Relaxed structures from a DFT study of an O vacancy near the interface of amorphous Al2O3 on amorphous SiO2

They can include metastable forms and reference structures, such as a clean host or a free molecule. Learned potentials proposed many of the starting structures, and made any amorphous part.

A reaction's end (Al52HO147Si35, charge +1), relaxed in r2SCAN:
235
Lattice="11 0 0 0 11 0 0 0 24.3453" pbc="T T T"
Al 2.37 8.382 0.024
Al 5.31 0.997 0.133
Al 2.478 2.917 0.145
O 2.852 6.333 0.171
Si 7.098 7.41 0.228
O 1.041 1.938 0.368
Si 8.879 5.153 0.385
O 4.18 8.673 0.374
O 4.039 2.158 0.526
Al 5.993 4.804 0.569
O 2.378 10.272 0.58
Al 0.886 0.198 0.753
Al 10.497 2.806 0.794
O 9.39 1.564 1.126
O 7.643 4.347 1.139
O 6.04 6.537 1.16
Al 9.819 7.779 1.202
O 8.054 8.304 1.238
O 9.539 6.042 1.613
Al 3.825 9.988 1.604
O 5.115 0.184 1.741
O 1.832 7.967 1.675
O 2.622 3.746 1.759
Al 2.366 6.284 1.912
O 5.429 4.108 2.073
Al 4.149 2.967 2.177
O 10.908 3.556 2.347
Al 8.481 1.264 2.517
O 0.62 10.841 2.491
O 10.488 8.537 2.58
Al 7.378 9.096 2.809
O 7.468 10.838 2.766
Al 5.419 6.77 2.892
Al 1.241 9.164 2.855
Al 7.121 4.104 2.98
Al 10.306 5.149 2.961
O 1.171 5.542 2.975
O 5.77 8.463 2.951
O 7.073 2.268 3.105
Al 1.484 3.684 3.187
O 3.676 6.421 3.158
O 3.047 9.848 3.171
Al 5.909 0.86 3.255
O 4.402 1.994 3.621
O 8.761 4.339 3.684
Al 0.314 0.862 3.881
O 9.603 1.358 3.894
O 1.646 1.985 3.855
O 6.377 5.622 3.911
O 8.355 8.423 4.085
O 10.097 6.292 4.272
Al 10.162 8.015 4.301
O 2.739 4.056 4.426
O 0.953 8.543 4.505
Al 3.015 5.746 4.744
Al 3.835 10.285 4.667
O 5.518 10.845 4.696
Al 3.14 2.329 4.951
Al 9.385 2.449 5.271
O 10.883 3.35 5.325
Al 9.086 5.233 5.31
O 0.227 10.89 5.423
O 2.961 0.533 5.588
O 3.517 8.825 5.627
Al 6.201 5.95 5.741
O 4.401 5.666 5.781
Al 7.842 8.23 5.789
O 8.371 3.679 6.04
O 7.97 6.417 6.005
Al 1.836 8.334 5.969
O 2.002 6.596 6.104
O 7.905 10.042 6.129
O 6.058 7.746 6.152
O 9.823 8.377 6.154
Al 6.442 0.048 6.256
Al 9.64 10.441 6.343
Al 1.562 0.135 6.562
O 9.441 1.269 6.593
O 6.512 1.681 6.672
O 3.533 2.94 6.654
O 10.294 5.527 6.661
Al 10.981 3.978 6.928
Al 4.688 8.538 6.888
O 6.123 4.612 7.028
Al 7.134 3.179 7.151
Al 4.366 4.528 7.233
O 5.532 10.021 7.317
O 1.662 9.53 7.389
O 1.549 4.248 7.613
Al 9.839 6.944 7.579
O 1.23 1.41 7.718
Al 1.882 5.951 7.805
O 10.008 10.523 8.093
Al 10.379 1.34 8.171
Al 2.505 2.817 8.153
O 10.128 3.134 8.258
O 3.588 5.866 8.296
O 0.496 6.955 8.44
O 8.72 8.118 8.456
O 3.947 8.706 8.532
O 8.787 5.701 8.746
O 4.284 3.6 8.946
O 7.417 3.292 8.964
Al 5.638 9.526 9.04
Al 2.406 9.392 9.06
Al 8.828 9.728 9.121
Al 9.041 4.052 9.302
Al 7.78 6.971 9.395
O 7.212 10.409 9.367
O 6.246 7.867 9.614
O 1.913 2.72 9.826
Al 5.86 3.603 9.814
O 4.899 10.808 10.018
O 10.57 1.091 10.053
Al 3.78 5.342 10.079
O 1.843 5.426 10.139
Al 0.745 6.838 10.216
O 2.309 10.811 10.241
O 1.919 8.188 10.322
O 5.655 5.245 10.398
Al 1.297 1.247 10.502
Al 6.499 0.511 10.685
O 9.517 9.772 10.703
O 9.929 4.061 10.82
O 5.902 2.33 11.096
O 7.823 6.671 11.134
O 4.076 6.887 11.102
Si 9.561 0.286 11.181
O 8.128 0.982 11.217
Al 1.611 3.917 11.209
Al 5.919 6.933 11.211
O 10.385 7.148 11.18
Al 3.913 10.429 11.457
O 3.395 4.056 11.642
Si 3.043 8.058 11.621
O 1.131 2.202 12.053
O 7.739 3.826 12.106
Si 9.123 6.938 12.134
O 5.563 10.937 12.238
Si 9.316 4.144 12.32
O 10.372 0.443 12.573
Si 6.514 2.929 12.552
O 0.987 4.876 12.558
O 6.081 7.896 12.698
O 2.136 7.336 12.776
O 2.991 0.116 12.991
O 9.331 5.594 13.01
Si 10.972 1.829 13.167
O 5.443 3.937 13.239
Si 3.825 3.952 13.223
O 8.69 8.107 13.152
H 2.232 10.549 13.192
O 9.907 3.009 13.293
Si 1.716 5.922 13.528
O 6.896 1.726 13.56
Si 6.231 0.254 13.695
Si 7.199 8.409 13.75
O 3.418 2.513 13.917
O 3.114 5.171 14.021
O 7.194 10.036 14.034
Si 3.53 0.986 14.388
O 0.517 1.494 14.614
O 4.994 0.436 14.724
O 0.717 6.357 14.705
O 7.009 7.732 15.196
O 2.61 0.474 15.576
Si 1.028 0.683 15.9
Si 0.01 6.509 16.143
O 0.316 10.273 16.107
O 9.863 5.392 16.42
O 10.315 7.964 16.365
Si 6.906 7.855 16.804
O 0.856 1.564 17.195
O 1.193 6.381 17.22
O 5.427 7.394 17.249
Si 10.694 9.274 17.237
O 7.177 9.431 17.217
O 7.814 6.688 17.46
O 8.225 1.192 17.625
O 1.798 3.887 17.688
Si 8.877 5.505 17.721
O 8.255 3.999 17.971
O 3.296 8.532 18.009
O 9.489 9.972 18.035
Si 8.003 10.589 18.057
Si 1.63 2.422 18.304
Si 1.909 5.39 18.252
O 3.452 5.859 18.28
Si 4.27 7.266 18.332
O 0.723 8.89 18.403
Si 8.05 2.514 18.63
O 3.103 1.891 18.712
O 9.756 6.1 18.949
Si 2.167 9.018 19.061
O 6.536 2.279 19.207
O 2.379 10.543 19.485
O 7.238 10.737 19.491
O 0.69 2.231 19.597
O 1.147 5.372 19.687
Si 3.232 0.825 19.933
O 9.035 2.408 19.935
O 4.775 7.348 19.885
O 4.761 0.436 20.089
Si 6.292 0.928 20.096
Si 10.675 5.792 20.249
O 2.321 8.04 20.34
O 9.793 4.698 21.024
Si 0.827 1.583 21.081
Si 3.667 7.509 21.07
O 2.455 1.416 21.267
Si 9.514 3.168 21.311
O 10.907 6.912 21.349
O 0.135 0.168 21.411
O 6.572 1.243 21.629
O 3.391 6.16 21.897
O 10.906 2.589 21.958
O 4.225 8.63 22.087
O 9.897 9.075 22.096
O 8.33 3.001 22.401
Si 10.954 7.935 22.583
Si 10.129 10.592 22.569
O 8.749 0.414 22.682
Si 7.641 1.579 22.782
O 1.476 8.367 22.916
O 2.457 4.056 23.232
Si 3.412 5.343 23.287
Si 5.021 9.142 23.36
O 5.074 10.713 23.381
O 6.442 8.366 23.487
O 4.932 4.872 23.604
O 7.959 6.216 23.859
O 10.403 7.396 24.004
O 10.772 10.492 24.035
O 6.818 1.747 24.159
O 9.982 4.178 24.177

A reaction's end (Al52HO147Si35, charge +1), relaxed in HSE06:
235
Lattice="11 0 0 0 11 0 0 0 24.3453" pbc="T T T"
Al 2.379 8.404 0.039
Al 5.36 1.006 0.121
Al 2.508 2.91 0.141
O 2.882 6.342 0.198
Si 7.125 7.416 0.254
O 1.052 1.959 0.377
Si 8.9 5.155 0.418
O 4.179 8.717 0.357
O 4.082 2.162 0.512
Al 6.007 4.821 0.59
O 2.352 10.289 0.604
Al 0.855 0.223 0.758
Al 10.524 2.811 0.854
O 9.474 1.526 1.208
O 7.655 4.356 1.157
O 6.07 6.546 1.187
Al 9.851 7.76 1.216
O 8.093 8.304 1.252
O 9.559 6.037 1.648
Al 3.818 10.032 1.591
O 5.137 0.196 1.732
O 1.869 7.99 1.695
O 2.65 3.704 1.769
Al 2.398 6.314 1.928
O 5.448 4.108 2.084
Al 4.182 2.949 2.177
O 10.932 3.552 2.407
O 0.617 10.868 2.513
Al 8.514 1.262 2.576
O 10.523 8.527 2.585
Al 7.421 9.093 2.827
O 7.496 10.836 2.784
Al 5.452 6.77 2.919
Al 1.26 9.196 2.853
Al 7.142 4.106 2.997
Al 10.332 5.15 2.992
O 1.214 5.538 2.969
O 5.826 8.45 2.985
O 7.095 2.269 3.106
Al 5.932 0.862 3.246
Al 1.533 3.687 3.19
O 3.705 6.433 3.174
O 3.073 9.879 3.173
O 4.419 1.99 3.631
O 8.77 4.377 3.705
Al 0.322 0.882 3.92
O 1.658 2.002 3.904
O 6.379 5.605 3.939
O 9.599 1.351 3.984
O 8.405 8.401 4.089
O 10.171 6.271 4.326
Al 10.203 7.999 4.312
O 2.779 4.064 4.437
O 0.974 8.572 4.502
Al 3.045 5.753 4.747
Al 3.87 10.3 4.67
O 5.554 10.846 4.68
Al 3.16 2.341 4.983
Al 9.137 5.194 5.343
Al 9.413 2.377 5.412
O 10.884 3.303 5.431
O 0.253 10.904 5.462
O 3.003 0.541 5.605
O 3.565 8.822 5.619
O 4.406 5.714 5.819
Al 6.228 5.938 5.757
Al 7.895 8.217 5.787
Al 1.879 8.343 5.94
O 8.016 6.394 6.024
O 8.392 3.655 6.087
O 2.001 6.601 6.087
O 7.983 10.037 6.116
Al 6.515 0.036 6.21
O 6.114 7.723 6.164
O 9.851 8.345 6.183
Al 9.701 10.429 6.432
Al 1.6 0.163 6.578
O 6.57 1.663 6.636
O 9.497 1.233 6.743
O 3.515 2.969 6.7
O 10.323 5.486 6.724
Al 4.739 8.524 6.876
Al 10.97 3.922 7.033
O 6.095 4.594 7.029
Al 7.114 3.172 7.158
O 5.619 9.989 7.248
Al 4.331 4.555 7.253
O 1.699 9.519 7.347
Al 9.827 6.929 7.578
O 1.281 1.438 7.735
O 1.531 4.238 7.714
Al 1.832 5.954 7.772
O 10.127 10.481 8.182
Al 10.505 1.307 8.317
Al 2.509 2.817 8.254
O 3.52 5.888 8.32
O 10.131 3.098 8.386
O 0.489 6.979 8.448
O 8.786 8.118 8.518
O 4.014 8.764 8.536
O 8.736 5.695 8.744
O 7.357 3.303 8.971
O 4.236 3.644 8.989
Al 2.433 9.374 8.984
Al 5.738 9.599 8.969
Al 8.951 9.705 9.222
Al 8.984 4.05 9.335
Al 7.771 6.996 9.392
O 7.33 10.372 9.353
O 5.081 0.154 9.643
O 6.241 7.909 9.597
Al 5.823 3.658 9.83
O 1.953 2.699 9.969
O 2.466 10.823 10.014
Al 3.706 5.339 10.101
O 10.812 1.014 10.183
O 1.773 5.465 10.216
Al 0.673 6.864 10.217
O 1.884 8.246 10.337
O 5.589 5.293 10.408
Al 6.671 0.633 10.507
Al 1.515 1.236 10.838
O 9.535 9.843 10.834
O 9.772 4.139 10.886
Al 4.024 0.016 10.996
O 8.269 1.175 10.992
O 5.874 2.38 11.09
O 7.781 6.725 11.125
O 4.022 6.946 11.075
Si 9.645 0.381 11.226
Al 5.886 6.962 11.188
O 10.331 7.225 11.19
Al 1.533 3.959 11.301
Si 2.901 7.953 11.621
O 3.33 4.157 11.703
H 3.566 9.253 11.944
O 5.652 10.871 11.912
O 3.007 0.852 12.13
Si 9.057 7.038 12.141
O 0.935 2.366 12.207
O 7.57 3.94 12.197
Si 9.15 4.253 12.372
Si 6.404 2.944 12.584
O 0.915 4.953 12.627
O 10.223 0.587 12.718
O 5.976 7.818 12.726
O 2.043 7.376 12.818
O 9.236 5.711 13.035
O 8.565 8.206 13.133
Si 10.774 1.991 13.326
O 5.311 3.86 13.338
Si 3.706 4.016 13.297
O 9.691 3.152 13.386
Si 6.027 0.206 13.482
O 6.783 1.643 13.462
Si 1.644 5.968 13.607
Si 3.202 1.064 13.762
Si 7.068 8.395 13.767
O 3.13 2.655 13.99
O 6.898 10.008 14.036
O 3.071 5.287 14.075
O 4.609 0.418 14.21
O 2.091 0.187 14.502
O 0.674 6.432 14.775
O 0.143 1.752 14.863
O 6.971 7.724 15.222
Si 1.02 0.644 15.639
Si 10.975 6.537 16.216
O 0.187 10.404 16.18
O 9.802 5.441 16.429
O 10.338 8.009 16.435
O 1.818 1.341 16.821
Si 6.843 7.838 16.83
O 5.381 7.294 17.24
O 1.142 6.3 17.286
Si 10.665 9.342 17.284
O 7.088 9.415 17.258
O 7.784 6.716 17.508
O 8.148 1.175 17.588
O 1.712 3.767 17.674
Si 8.826 5.513 17.733
O 8.184 4.006 17.919
O 3.207 8.345 17.931
Si 1.865 2.245 18.139
O 9.417 9.954 18.077
Si 7.942 10.58 18.063
Si 1.854 5.257 18.267
O 3.408 5.708 18.291
Si 4.21 7.126 18.306
O 0.715 8.993 18.439
Si 8.001 2.516 18.568
O 3.296 2.016 18.854
O 9.723 6.064 18.971
Si 2.203 9.006 19.003
O 0.742 1.734 19.207
O 6.515 2.282 19.203
O 2.606 10.525 19.262
O 7.241 10.755 19.52
O 1.088 5.246 19.7
O 9.044 2.438 19.827
Si 3.315 0.798 19.924
O 4.723 7.273 19.851
Si 6.318 0.951 20.129
O 4.815 0.414 20.224
Si 10.644 5.746 20.268
O 2.343 8.118 20.35
Si 0.79 1.412 20.812
O 9.701 4.71 21.058
Si 3.67 7.521 21.064
O 2.374 1.244 21.189
Si 9.564 3.14 21.206
O 10.969 0.12 21.295
O 10.964 6.845 21.37
O 6.632 1.329 21.636
O 0.058 2.625 21.573
O 3.382 6.194 21.923
O 4.302 8.625 22.057
O 9.914 8.983 22.123
O 8.55 2.84 22.421
Si 10.103 10.519 22.538
Si 10.997 7.873 22.601
O 8.675 0.235 22.729
Si 7.71 1.515 22.802
O 1.506 8.347 22.925
O 2.5 4.069 23.253
Si 3.436 5.365 23.304
Si 5.049 9.153 23.35
O 5.114 10.723 23.373
O 6.462 8.371 23.524
O 4.964 4.912 23.614
O 7.992 6.224 23.891
O 10.468 7.351 24.038
O 10.824 10.517 23.965
O 6.882 1.736 24.168
O 9.998 4.165 24.231

A reaction's end (Al52HO147Si35, charge +1), relaxed in HSE06:
235
Lattice="11 0 0 0 11 0 0 0 24.3453" pbc="T T T"
Al 2.375 8.401 0.039
Al 5.356 1.008 0.121
Al 2.499 2.908 0.145
O 2.877 6.339 0.203
Si 7.118 7.415 0.256
O 1.043 1.955 0.372
Si 8.892 5.154 0.419
O 4.175 8.717 0.357
O 4.075 2.162 0.512
Al 5.998 4.82 0.592
O 2.348 10.287 0.596
Al 0.85 0.219 0.75
Al 10.516 2.811 0.849
O 9.458 1.53 1.197
O 7.647 4.355 1.158
O 6.06 6.545 1.187
Al 9.844 7.758 1.216
O 8.086 8.302 1.254
O 9.552 6.035 1.649
Al 3.811 10.035 1.586
O 5.13 0.198 1.733
O 1.86 7.988 1.693
O 2.637 3.696 1.776
Al 2.388 6.312 1.932
O 5.438 4.105 2.084
Al 4.172 2.946 2.179
O 10.923 3.552 2.401
O 0.609 10.866 2.503
Al 8.5 1.265 2.566
O 10.512 8.53 2.583
Al 7.412 9.095 2.827
O 7.484 10.838 2.782
Al 5.441 6.773 2.918
Al 1.25 9.194 2.85
Al 7.131 4.108 2.998
Al 10.322 5.146 2.996
O 1.207 5.535 2.978
O 5.817 8.452 2.984
O 7.082 2.269 3.108
Al 1.519 3.683 3.199
O 3.696 6.43 3.177
O 3.062 9.885 3.165
Al 5.924 0.86 3.252
O 4.405 1.985 3.633
O 8.759 4.371 3.706
Al 0.305 0.876 3.908
O 1.638 1.999 3.913
O 6.368 5.607 3.934
O 9.589 1.36 3.969
O 8.397 8.417 4.094
O 10.153 6.277 4.319
Al 10.192 8.005 4.313
O 2.768 4.056 4.446
O 0.966 8.566 4.496
Al 3.033 5.747 4.75
Al 3.858 10.304 4.663
O 5.542 10.854 4.694
Al 3.148 2.332 4.984
Al 9.127 5.204 5.343
Al 9.399 2.405 5.383
O 10.858 3.355 5.396
O 0.227 10.898 5.447
O 2.983 0.536 5.601
O 3.553 8.819 5.596
O 4.399 5.703 5.817
Al 6.218 5.94 5.754
Al 7.885 8.222 5.793
Al 1.872 8.337 5.933
O 7.997 6.398 6.012
O 8.377 3.665 6.087
O 2 6.599 6.096
O 7.957 10.043 6.13
Al 6.487 0.042 6.24
O 6.102 7.73 6.164
O 9.839 8.351 6.184
Al 9.675 10.454 6.422
Al 1.573 0.151 6.564
O 9.49 1.261 6.716
O 6.553 1.666 6.683
O 3.515 2.951 6.708
O 10.311 5.511 6.723
Al 4.72 8.527 6.857
Al 10.958 3.944 7.01
O 6.093 4.597 7.028
Al 7.114 3.179 7.174
Al 4.334 4.539 7.246
O 1.676 9.512 7.327
O 5.575 9.998 7.271
Al 9.841 6.955 7.588
O 1.249 1.44 7.703
O 1.528 4.235 7.679
Al 1.834 5.95 7.785
Al 2.465 2.789 8.223
O 10.081 10.508 8.172
Al 10.48 1.324 8.311
O 3.529 5.862 8.323
O 10.126 3.122 8.369
O 0.491 6.973 8.465
O 8.762 8.142 8.503
O 3.976 8.7 8.5
O 8.743 5.718 8.744
O 7.367 3.345 8.986
O 4.266 3.639 9.005
Al 2.408 9.361 8.971
Al 5.669 9.56 8.993
Al 8.903 9.733 9.212
Al 8.997 4.075 9.331
Al 7.772 7.012 9.377
O 7.263 10.348 9.365
O 6.202 7.865 9.628
O 4.968 10.979 9.801
O 1.931 2.696 9.938
Al 5.847 3.648 9.87
Al 3.682 5.194 10.043
O 2.352 10.791 10.004
O 10.771 1.055 10.174
O 1.791 5.422 10.165
Al 0.724 6.852 10.241
O 1.935 8.191 10.307
O 5.544 5.297 10.463
Al 6.578 0.552 10.583
Al 1.527 1.216 10.81
O 9.524 9.85 10.813
O 9.778 4.156 10.888
O 8.206 1.133 11.001
O 5.88 2.351 11.104
O 7.822 6.741 11.114
Si 9.614 0.392 11.21
Al 5.971 6.949 11.22
O 10.375 7.235 11.208
Al 3.915 10.642 11.174
Al 1.504 3.947 11.279
O 3.993 6.908 11.381
O 3.325 4.109 11.659
Si 2.917 8.3 11.677
O 5.668 10.806 12.017
O 3.001 0.812 12.139
Si 9.094 7.06 12.146
O 0.933 2.382 12.189
O 7.568 3.932 12.201
H 3.932 6.45 12.246
Si 9.146 4.265 12.372
Si 6.421 2.904 12.591
O 0.958 5.047 12.566
O 10.206 0.604 12.699
O 2.061 7.53 12.83
O 6.027 7.766 12.775
O 9.235 5.724 13.035
O 8.592 8.23 13.135
Si 10.775 1.996 13.309
O 5.306 3.824 13.32
Si 3.706 3.993 13.253
O 9.713 3.177 13.384
O 6.815 1.629 13.499
Si 1.679 6.075 13.543
Si 6.037 0.197 13.553
Si 3.199 1.07 13.757
Si 7.107 8.389 13.811
O 3.16 5.388 13.905
O 3.087 2.676 13.974
O 6.886 9.986 14.137
O 4.615 0.48 14.259
O 2.102 0.189 14.519
O 0.146 1.75 14.844
O 0.743 6.43 14.774
O 7.038 7.682 15.249
Si 1.016 0.647 15.636
Si 0.019 6.531 16.208
O 0.173 10.411 16.173
O 9.845 5.433 16.414
O 10.371 7.999 16.418
O 1.799 1.345 16.827
Si 6.886 7.807 16.855
O 1.174 6.296 17.291
O 5.421 7.262 17.254
Si 10.686 9.332 17.275
O 7.117 9.384 17.283
O 7.824 6.684 17.532
O 8.19 1.145 17.597
O 1.721 3.764 17.682
Si 8.876 5.484 17.727
O 8.239 3.974 17.904
O 3.25 8.332 17.93
Si 1.867 2.241 18.146
O 9.443 9.918 18.097
Si 7.972 10.554 18.08
Si 1.882 5.251 18.276
O 3.439 5.692 18.291
Si 4.244 7.108 18.315
O 0.754 8.982 18.41
Si 8.038 2.492 18.566
O 3.301 2.011 18.853
O 9.774 6.029 18.963
Si 2.235 8.996 18.989
O 0.75 1.73 19.219
O 6.545 2.268 19.188
O 2.628 10.517 19.248
O 7.266 10.744 19.532
O 1.132 5.245 19.716
O 9.066 2.421 19.837
Si 3.331 0.789 19.917
O 4.742 7.257 19.863
Si 6.337 0.946 20.123
O 4.834 0.409 20.209
Si 10.678 5.73 20.274
O 2.358 8.111 20.339
Si 0.804 1.394 20.82
O 9.735 4.692 21.062
Si 3.678 7.514 21.067
O 2.39 1.222 21.187
Si 9.584 3.125 21.216
O 10.979 0.103 21.296
O 10.974 6.84 21.371
O 6.634 1.338 21.631
O 0.075 2.603 21.593
O 3.379 6.193 21.928
O 4.301 8.625 22.056
O 9.909 8.972 22.121
O 8.561 2.833 22.425
Si 10.099 10.508 22.535
Si 10.996 7.867 22.602
O 8.672 0.228 22.717
Si 7.711 1.512 22.8
O 1.504 8.345 22.923
O 2.492 4.068 23.257
Si 3.43 5.362 23.309
Si 5.046 9.153 23.351
O 5.109 10.724 23.374
O 6.458 8.373 23.526
O 4.958 4.908 23.615
O 7.985 6.224 23.893
O 10.466 7.347 24.039
O 10.813 10.508 23.965
O 6.88 1.732 24.164
O 9.99 4.167 24.229
